Relaxed structures: amorphous As9Se51Te40

A learned potential made each cell by melting and quenching, and DFT then relaxed it at 0 K.

A cell of the glass, with its volume free (As8Se50Te39), relaxed in r2SCAN+rVV10:
97
Lattice="14.7584 0 0 0 14.7584 0 0 0 14.7584" pbc="T T T"
Te 0.673 14.114 0.059
Se 11.039 8.312 0.547
Te 13.561 8.918 0.488
Se 2.514 7.077 0.619
Te 12.425 2.854 0.664
Te 5.217 7.801 0.697
Se 14.519 6.558 0.921
Se 0.938 11.733 0.887
As 4.154 10.217 1.107
Se 0.151 3.354 1.326
Se 8.873 4.56 1.266
Se 6.112 11.554 1.524
Se 11.616 11.799 1.686
As 9.989 10.042 1.892
Se 3.167 1.404 2.267
Te 3.257 4.008 2.314
Te 8.301 14.195 2.515
Te 9.043 6.613 2.823
Se 9.417 1.656 2.942
Se 11.896 6.02 2.964
Se 13.002 0.173 3.092
Se 5.269 0.868 3.092
Te 6.118 6.933 3.226
Se 1.899 8.895 3.315
Se 2.777 12.774 3.425
Se 0.174 3.282 3.762
Te 1.003 6.648 3.814
Te 13.204 8.532 4.02
Se 7.731 2.923 4.066
Se 9.531 12.661 4.113
Te 10.486 9.407 4.447
As 5.033 12.806 4.367
Te 12.675 2.337 4.459
Se 4.623 4.094 4.506
Se 13.921 13.364 4.585
Se 4.719 10.366 4.704
Te 1.493 14.442 4.933
Se 11.641 5.201 5.158
Se 4.288 1.961 5.484
Te 7.097 9.861 5.525
Se 14.539 10.245 5.507
Se 7.524 5.966 5.758
Te 7.904 12.441 6.119
Te 8.82 3.423 6.309
Te 9.941 0.741 6.534
Te 1.98 6.496 6.531
Se 4.653 13.74 6.574
Te 12.911 6.954 6.71
Se 0.993 4.147 6.914
Te 2.208 13.07 7.32
Te 10.843 11.365 7.542
Te 5.798 6.164 7.6
Te 3.014 2.865 7.763
Te 13.411 10.035 7.813
Se 10.65 6.852 7.895
Se 2.579 9.422 8.39
Te 14.169 13.145 8.623
Se 6.158 1.505 8.802
Se 9.873 1.112 9.063
Se 5.649 11.716 9.21
Se 8.234 8.833 9.297
As 7.827 14.596 9.361
Se 7.427 6.617 9.506
Se 3.332 11.295 9.635
Se 3.086 5.671 9.65
Te 0.102 0.794 9.955
Se 10.218 11.823 9.962
Se 2.628 0.666 10.21
Te 14.183 7.515 10.226
Se 6.627 3.245 10.359
Te 11.54 6.885 10.374
Te 0.492 4.48 10.539
Te 2.936 7.999 10.578
Te 6.857 10.237 10.879
Se 13.274 9.954 11.063
Te 0.311 11.767 11.063
Te 11.374 13.843 11.161
Te 12.57 3.676 11.273
Se 7.838 0.097 11.769
Se 3.144 13.723 11.803
As 5.905 1.59 11.968
Se 6.335 5.488 12.42
Te 13.122 1.593 13.042
Se 0.479 5.452 13.037
Se 8.232 6.774 13.004
Se 12.333 12.487 13.124
As 2.785 6.08 13.158
Se 3.573 3.793 13.472
Se 3.919 10.657 13.482
Te 1.355 10.194 13.588
Se 8.996 11.475 13.694
Te 10.007 5.113 13.8
Te 6.751 12.626 14.026
Te 3.226 0.097 14.126
Se 6.773 2.201 14.163
As 5.707 4.332 14.485
As 10.545 13.074 14.625

A cell of the glass, with its volume free (As10Se51Te40), relaxed in r2SCAN+rVV10:
101
Lattice="14.9233 0 0 0 14.9233 0 0 0 14.9233" pbc="T T T"
Se 13.441 11.009 0.599
Te 2.88 4.919 0.88
Te 0.996 8.477 0.894
Se 0.39 4.675 1.009
As 7.118 8.33 1.136
Se 9.559 8.334 1.111
As 12.056 12.932 1.096
Se 13.941 14.413 1.05
Te 11.757 4.839 1.234
Te 12.75 1.739 1.615
Se 2.135 1.133 1.744
Se 7.812 3.789 1.953
Te 2.117 12.449 1.961
Te 2.938 9.841 2.291
Se 7.599 11.456 2.356
As 5.357 12.569 2.436
Te 3.802 2.879 2.545
Se 12.422 7.636 3.023
Se 6.003 14.85 2.976
Se 9.501 0.045 3.06
Te 9.568 5.001 3.24
Te 0.007 7.26 3.166
Se 6.947 7.952 3.573
Se 14.527 2.601 3.693
As 10.614 10.574 3.772
Se 5.43 6.196 3.874
Se 12.421 12.278 3.85
As 11.544 14.536 4.278
Se 1.123 12.622 4.368
Se 4.801 11.579 4.547
As 7.74 14.113 4.462
Te 6.755 4.134 4.679
Se 10.561 3.199 4.786
Se 11.647 8.775 4.961
Te 14.527 0.577 5.117
Se 9.098 11.118 5.593
Te 3.162 13.384 5.734
Se 7.729 0.922 6.168
Se 0.075 4.943 6.15
Te 11.57 5.181 6.169
Se 0.621 9.693 6.387
Te 2.696 4.755 6.471
Se 1.677 0.842 6.577
Se 11.11 14.024 6.577
Se 3.861 7.907 6.998
Se 5.755 4.95 7.136
Te 7.97 7.487 7.187
Te 5.548 9.917 7.343
Te 12.029 1.383 7.456
Te 9.681 9.674 7.643
Te 6.202 14.308 7.556
Se 9.581 5.523 7.679
Te 13.658 10.649 7.743
Te 4.224 1.383 7.937
Se 14.378 13.082 7.902
Se 12.968 7.216 8.106
Te 1.819 8.456 8.336
As 14.802 5.613 8.52
Se 6.862 3.576 8.72
Se 2.565 3.964 8.837
Se 10.127 1.766 9.126
Se 13.65 3.53 9.189
Te 9.702 12.833 9.311
Se 5.531 10.013 9.882
Te 0.966 12.813 9.98
Se 4.754 12.26 10.104
Te 11.435 7.865 10.252
Se 7.135 0.399 10.519
Se 12.85 14.92 10.529
Te 3.916 0.563 10.619
Se 1.38 0.321 10.668
Te 3.126 6.293 10.747
As 10.447 0.005 10.76
Te 6.84 5.111 10.765
Se 10.666 5.471 10.867
Te 13.103 10.465 11.349
Se 8.484 11.833 11.3
Te 12.646 4.044 11.5
As 6.501 13.196 11.59
Te 0.479 6.02 11.687
Te 4.857 4.013 12.306
Se 9.497 8.641 12.314
Te 13.556 13.189 12.284
Se 1.214 3.639 12.422
Te 8.123 1.228 12.793
Se 6.242 7.617 13.008
Te 3.721 8.008 13.041
Se 11.253 13.155 13.522
Te 11.61 10.181 13.788
Te 5.519 10.785 13.807
Se 6.151 2.391 14.003
As 10.077 7.045 14.012
Se 3.429 12.321 13.964
Te 4.644 14.695 13.963
Se 14.7 3.059 14.157
Te 10.326 3.647 14.199
Se 2.42 0.931 14.33
Se 12.397 7.671 14.268
Se 11.074 1.201 14.383
Te 7.723 12.193 14.844
Se 6.727 6.221 14.903

A cell of the glass, with its volume free (As8Se50Te39), relaxed in r2SCAN+rVV10:
97
Lattice="14.6217 0 0 0 14.6217 0 0 0 14.6217" pbc="T T T"
Te 0.318 7.582 0.281
Se 14.065 11.866 0.666
Se 8.259 9.694 0.801
Se 13.152 5.903 0.99
Se 3.409 2.56 1.061
Se 7.041 5.439 1.216
Se 4.393 8.043 1.28
Te 12.781 9.749 1.411
Te 5.499 1.079 1.666
Se 5.155 11.744 1.662
As 4.76 5.705 1.943
Se 13.2 1.363 1.977
Te 2.861 12.964 2.117
Se 9.489 1.917 2.319
Se 14.614 4.577 2.399
Se 11.07 11.489 2.494
Se 10.398 7.822 2.728
Se 0.226 12.618 2.838
Te 7.56 13.318 2.936
Te 11.523 3.309 3.004
As 9.211 10.038 2.999
Te 1.947 2.044 3.097
Te 1.512 6.451 3.249
Se 2.446 9.482 3.39
Se 5.8 2.682 3.658
Te 13.147 14.466 3.996
Te 9.651 0.094 4.122
Te 9.174 4.91 4.244
Se 5.177 6.199 4.297
Se 12.113 7.517 4.3
Te 6.43 8.382 4.405
Se 3.8 12.975 4.439
Se 3.883 2.076 4.852
Te 4.392 10.277 5.056
Se 0.977 9.791 5.198
Te 12.738 11.079 5.394
Te 1.156 0.025 5.614
Se 10.204 11.909 5.663
Te 0.831 7.132 5.887
Se 6.711 11.482 5.901
Se 8.935 3.161 6.092
Te 10.976 6.178 6.22
Se 1.25 4.361 6.464
As 11.273 2.913 6.823
Se 5.593 14.366 7.124
Se 10.618 0.666 7.533
Se 14.442 1.206 7.471
Te 3.323 13.082 7.495
Se 13.565 10.336 7.69
As 7.66 8.515 7.918
Se 4.906 1.836 7.984
Se 6.836 5.045 7.951
Se 3.857 6.868 7.962
Se 6.28 10.459 7.977
Se 12.804 7.021 8.123
Te 9.777 11.903 8.153
Te 12.883 13.973 8.24
Se 9.877 9.413 8.521
Se 0.419 12.012 8.548
Te 0.355 4.594 8.775
Se 11.458 3.474 9.189
Se 7.941 3.684 9.489
As 5.467 6.115 9.621
Te 1.904 6.948 9.57
Te 11.15 6.005 9.787
Se 1.714 2.526 9.926
Se 6.829 8.052 10.143
Te 6.012 2.106 10.254
Te 3.683 13.59 10.251
Te 9.059 0.105 10.42
Se 4.405 11.235 10.766
Te 0.609 12.784 11.488
Te 11.14 13.319 11.642
Te 2.982 3.512 11.835
Te 2.199 10.109 11.84
Te 8.848 10.618 11.799
Se 7.288 13.421 11.812
Te 13.775 4.772 12
Te 12.73 0.91 12.235
Te 14.167 7.536 12.165
Se 3.724 7.779 12.198
Te 10.801 8.644 12.167
Se 13.637 11.049 12.482
As 9.937 3.527 12.626
Se 8.987 6.822 12.627
Se 7.708 2.622 13.283
Te 4.276 14.28 13.371
Se 0.986 3.814 13.475
Te 6.407 4.788 13.452
Te 1.533 14.379 13.739
Se 5.387 8.232 13.784
As 4.987 11.708 13.857
Se 11.172 1.942 13.959
Se 10.065 5.378 14.161
Se 2.727 10.776 14.246
As 9.575 11.348 14.231
Te 7.945 13.507 14.338

A cell of the glass, with its volume free (As10Se52Te41), relaxed in r2SCAN+rVV10:
103
Lattice="14.883 0 0 0 14.883 0 0 0 14.883" pbc="T T T"
Te 13.809 6.315 0.153
Te 3.658 8.813 0.319
Se 5.872 3.445 0.354
Te 9.576 9.908 0.352
As 0.655 10.754 0.591
Se 6.211 12.39 0.579
Se 9.38 7.361 0.727
Te 3.807 11.601 0.88
Se 8.682 1.847 1.015
Se 13.34 11.646 1.165
As 2.485 4.704 1.365
Se 7.023 7.269 1.646
Se 3.983 2.776 1.709
Te 10.81 0.612 1.926
Se 0.409 8.793 2.032
Te 14.815 14.726 2.37
Se 9.315 12.428 2.536
Te 12.822 9.526 2.557
As 7.937 10.459 2.583
Te 4.459 7.951 2.885
Te 12.056 3.562 2.976
Se 6.515 0.231 3.082
Te 1.224 2.127 3.299
Se 2.744 6.146 3.372
Se 12.14 6.12 3.498
As 8.267 6.99 3.749
Te 3.835 13.666 3.683
As 9.23 3.991 3.913
Se 9.371 9.118 4.028
Se 6.653 3.883 4.104
Se 1.841 11.937 4.09
As 8.042 13.529 4.322
Se 14.189 6.583 4.566
Se 14.36 13.842 4.729
Se 9.337 1.75 4.786
Se 6.735 11.681 4.842
As 6.883 1.733 5.019
Te 12.772 10.884 5.144
Se 12.298 0.046 5.216
Te 2.912 0.846 5.207
Se 6.496 7.201 5.443
Te 3.145 10.5 5.811
Te 12.967 2.37 6.004
Se 9.962 5.194 6.004
Se 1.281 3.714 6.237
Te 11.404 8.99 6.561
Se 13.877 6.031 6.841
As 7.11 9.084 6.858
Se 1.196 9.463 6.921
Te 4.72 4.959 7.186
Te 2.088 5.887 7.264
Se 4.518 14.535 7.611
Te 8.361 4.295 7.761
Te 7.165 13.126 7.8
Se 12.998 12.577 7.877
Se 13.31 8.11 7.977
As 10.787 13.621 8.039
Se 5.078 9.036 8.057
As 1.282 2.105 8.173
Se 13.77 1.686 8.395
Se 4.553 2.654 8.355
Se 9.369 11.788 8.448
Te 3.765 12.288 8.352
Se 8.563 7.876 8.506
Se 9.492 2.246 8.701
Se 1.441 12.532 9.244
Se 13.209 10.853 9.461
Se 14.178 4.596 9.944
Te 5.279 6.84 9.894
Te 2.047 9.888 9.861
Se 1.541 3.651 9.97
Se 6.96 14.493 10.049
Te 10.99 5.825 10.076
Te 6.164 3.035 10.324
Te 11.206 3.089 10.513
Se 2.83 7.245 10.452
Te 11.171 14.693 10.508
Te 8.257 9.332 10.564
Se 14.511 6.692 10.993
Se 4.781 4.724 11.566
Te 4.887 12.549 11.567
Te 12.015 11.733 11.825
Te 8.793 13.658 11.756
Se 6.79 7.743 11.956
Se 3.485 10.417 12.008
Se 14.45 14.454 12.173
Te 0.039 1.99 12.558
Te 10.326 6.549 12.743
Te 8.134 4.852 12.849
Se 3.619 1.477 12.87
Te 12.746 9.326 12.985
Te 0.882 5.917 13.146
Se 0.339 9.899 13.195
Te 6.904 11.425 13.187
Te 9.499 2.45 13.491
Se 1.341 13.308 13.476
Te 5.974 1.316 13.84
Te 12.21 4.231 13.971
Se 10.519 12.788 13.983
Se 3.68 5.888 14.63
Se 11.814 14.719 14.561
Te 2.371 0.303 14.803
Se 13.843 2.389 14.876

A cell of the glass, with its volume free (As8Se50Te39), relaxed in r2SCAN+rVV10:
97
Lattice="14.6214 0 0 0 14.6214 0 0 0 14.6214" pbc="T T T"
Se 11.721 3.14 0.261
Se 5.905 1.219 0.402
Te 6.121 5.496 0.384
Te 4.372 3.24 0.645
Se 0.951 6.06 0.671
Te 8.906 13.751 0.651
Te 8.624 4.66 0.862
Te 10.659 9.51 0.907
Se 11.817 7.243 1.167
Se 0.448 3.85 1.314
Se 3.233 6.163 1.32
Se 12.473 11.31 1.253
Te 2.664 11.043 1.947
Se 14.457 14.114 2.072
Se 8.373 11.811 2.287
Te 12.248 1.962 2.543
Te 7.799 8.356 2.584
As 2.084 0.304 2.678
Te 4.913 9.482 3.001
Se 6.217 12.487 2.966
Se 11.573 12.449 3.217
Se 0.235 7.987 3.316
Te 9.15 1.39 3.364
As 12.444 7.606 3.464
Te 3.696 7.072 3.705
Se 5.202 2.361 3.822
Se 11.312 3.998 3.79
Se 2.942 13.123 3.96
Se 13.233 5.4 4.073
Se 8.364 6.519 4.102
As 13.632 13.239 4.176
Te 0.568 10.318 4.266
Se 1.215 1.481 4.668
Se 2.035 3.664 4.684
Te 6.997 1.281 5.329
Se 12.563 0.566 5.411
Se 9.901 10.093 5.378
Te 10.144 14.345 5.457
Te 6.851 12.852 5.582
As 4.183 3.361 5.779
Te 7.444 9.812 5.924
Te 10.335 7.605 6.148
Se 13.208 10.266 6.154
Te 9.189 3.808 6.461
Te 3.13 10.557 6.515
Se 1.349 12.58 6.755
Se 3.596 1.258 6.912
Se 4.816 8.184 6.934
Se 12.847 8.154 6.937
Se 2.193 6.059 7.151
Se 11.372 5.065 7.273
Te 7.304 5.539 7.311
Te 0.204 5.029 8.342
Te 0.712 1.076 8.379
As 3.023 7.927 8.506
Se 7.652 9.689 8.622
Te 10.289 12.883 8.642
Te 7.524 13.192 8.613
Se 0.268 11.796 8.688
Te 4.224 12.077 8.709
Se 4.619 1.386 9.055
Te 10.041 10.084 9.11
Te 7.594 1.585 9.154
Se 10.214 1.7 9.494
As 4.487 3.87 9.514
Se 10.717 5.86 9.457
Se 13.275 0.331 9.677
Se 1.3 3.173 9.726
Te 7.07 4.398 9.909
Se 4.407 6.782 10.195
As 13.724 7.482 10.544
Se 4.509 10.544 10.642
Te 1.82 12.798 10.571
Te 12.025 4.06 10.876
Se 1.293 8.224 11.141
Te 10.074 14.561 11.451
Se 7.529 7.73 11.624
Se 12.632 9.466 11.56
Se 14.255 13.912 11.624
Se 4.113 3.579 11.846
Te 2.682 5.929 11.92
Se 3.302 0.21 12.045
Te 6.89 11.658 12.241
Se 13.377 5.812 12.265
Te 9.881 7.142 12.442
Te 6.535 1.032 12.492
As 1.153 10.394 12.94
Se 9.476 4.689 13.031
Se 8.989 1.567 13.174
Te 13.01 1.741 13.204
Se 9.283 12.144 13.305
Te 6.482 9.213 13.408
Se 13.647 9.505 13.657
Te 1.096 2.378 13.983
Se 0.953 12.61 14.136
Te 3.392 13.313 14.072
Se 2.559 9.25 14.456

A cell of the glass, with its volume free (As10Se52Te41), relaxed in r2SCAN+rVV10:
103
Lattice="15.0149 0 0 0 15.0149 0 0 0 15.0149" pbc="T T T"
Te 11.681 5.599 0.196
Se 12.969 10.717 0.329
Se 8.175 4.121 0.574
Se 4.593 3.096 0.787
Te 0.979 7.079 0.839
Te 14.471 0.029 0.937
Se 6.798 2.406 1.342
Te 7.046 7.652 1.329
Te 3.152 14.443 1.301
Te 4.246 7.273 1.358
Se 1.367 10.782 1.396
Se 13.619 2.433 1.524
Te 0.753 3.781 1.496
Se 5.657 13.793 1.466
Se 9.67 10.082 1.679
Se 11.668 7.028 2.366
As 3.593 10.607 2.396
Se 8.091 5.593 2.459
Te 12.296 11.872 2.477
Se 14.369 13.366 2.902
Se 9.796 0.506 3.335
As 8.413 9.059 3.42
Se 3.342 8.443 3.523
Te 8.837 13.177 3.551
Se 12.934 5.609 3.713
Te 5.043 4.235 3.955
Se 6.861 10.642 4.129
Se 2.775 12.151 4.079
Te 6.095 13.877 4.051
Te 1.131 4.266 4.178
Se 11.461 3.702 4.44
Se 3.111 2.687 4.58
Se 6.192 1.173 4.747
Te 10.89 9.833 5.219
Te 0.099 10.133 5.328
Se 0.892 0.113 5.353
Te 13.979 1.738 5.398
Te 5.569 7.936 5.695
Se 11.545 12.286 5.73
Te 9.977 1.377 5.762
Se 4.223 5.767 5.892
Se 14.388 7.795 6.099
Se 7.675 4.131 6.24
Te 4.104 11.46 6.289
As 12.021 4.788 6.542
Se 10.261 6.5 6.459
Se 12.125 0.24 6.581
Te 13.814 11.867 6.978
Se 1.248 6.891 7.21
Te 7.994 11.973 7.225
Te 9.344 9.459 7.463
Te 2.178 0.058 7.605
Se 2.23 12.475 7.703
Te 5.834 3.509 7.883
Se 5.956 14.502 7.914
As 8.993 5.122 8.007
Se 6.769 7.467 8.028
Te 2.088 3.347 8.232
Se 10.82 3.446 8.189
Se 14.64 3.661 8.683
Te 6.061 10.85 9.012
Te 9.318 13.697 9.081
Te 12.91 8.749 9.221
Te 6.975 1.392 9.31
Te 4.861 6.467 9.419
Se 1.095 7.088 9.542
Se 12.464 6.337 9.798
As 4.965 13.156 9.76
Te 0.777 10.921 10.149
Te 11.085 11.896 10.09
Se 2.79 1.877 10.273
As 14.651 5.371 10.392
Se 4.327 8.52 10.921
Se 12.214 0.153 11.135
Se 9.36 10.27 11.052
Se 7.733 7.415 11.268
Te 4.735 3.078 11.373
Te 9.625 4.374 11.642
Se 9.951 0.824 11.687
Te 13.686 9.8 11.68
Se 6.167 13.847 11.804
As 0.06 14.45 11.89
Te 2.705 11.593 11.96
Se 2.493 14.185 12.119
Se 12.153 3.858 12.333
Te 3.178 5.153 12.523
Se 7.948 2.876 12.647
As 5.937 8.18 12.663
Se 14.966 1.585 13.043
Se 5.905 11.769 12.984
As 12.484 1.524 13.08
Te 9.446 6.948 13.184
Te 9.099 13.971 13.36
Se 0.112 6.18 13.633
Se 12.966 7.143 13.616
Te 9.737 9.974 13.574
As 12.267 12.351 13.605
Se 5.259 6 13.696
Se 14.658 12.845 13.661
Te 3.728 1.204 14.295
Se 1.539 9.342 14.598
Te 7.646 11.374 14.93
Se 11.113 14.022 14.929
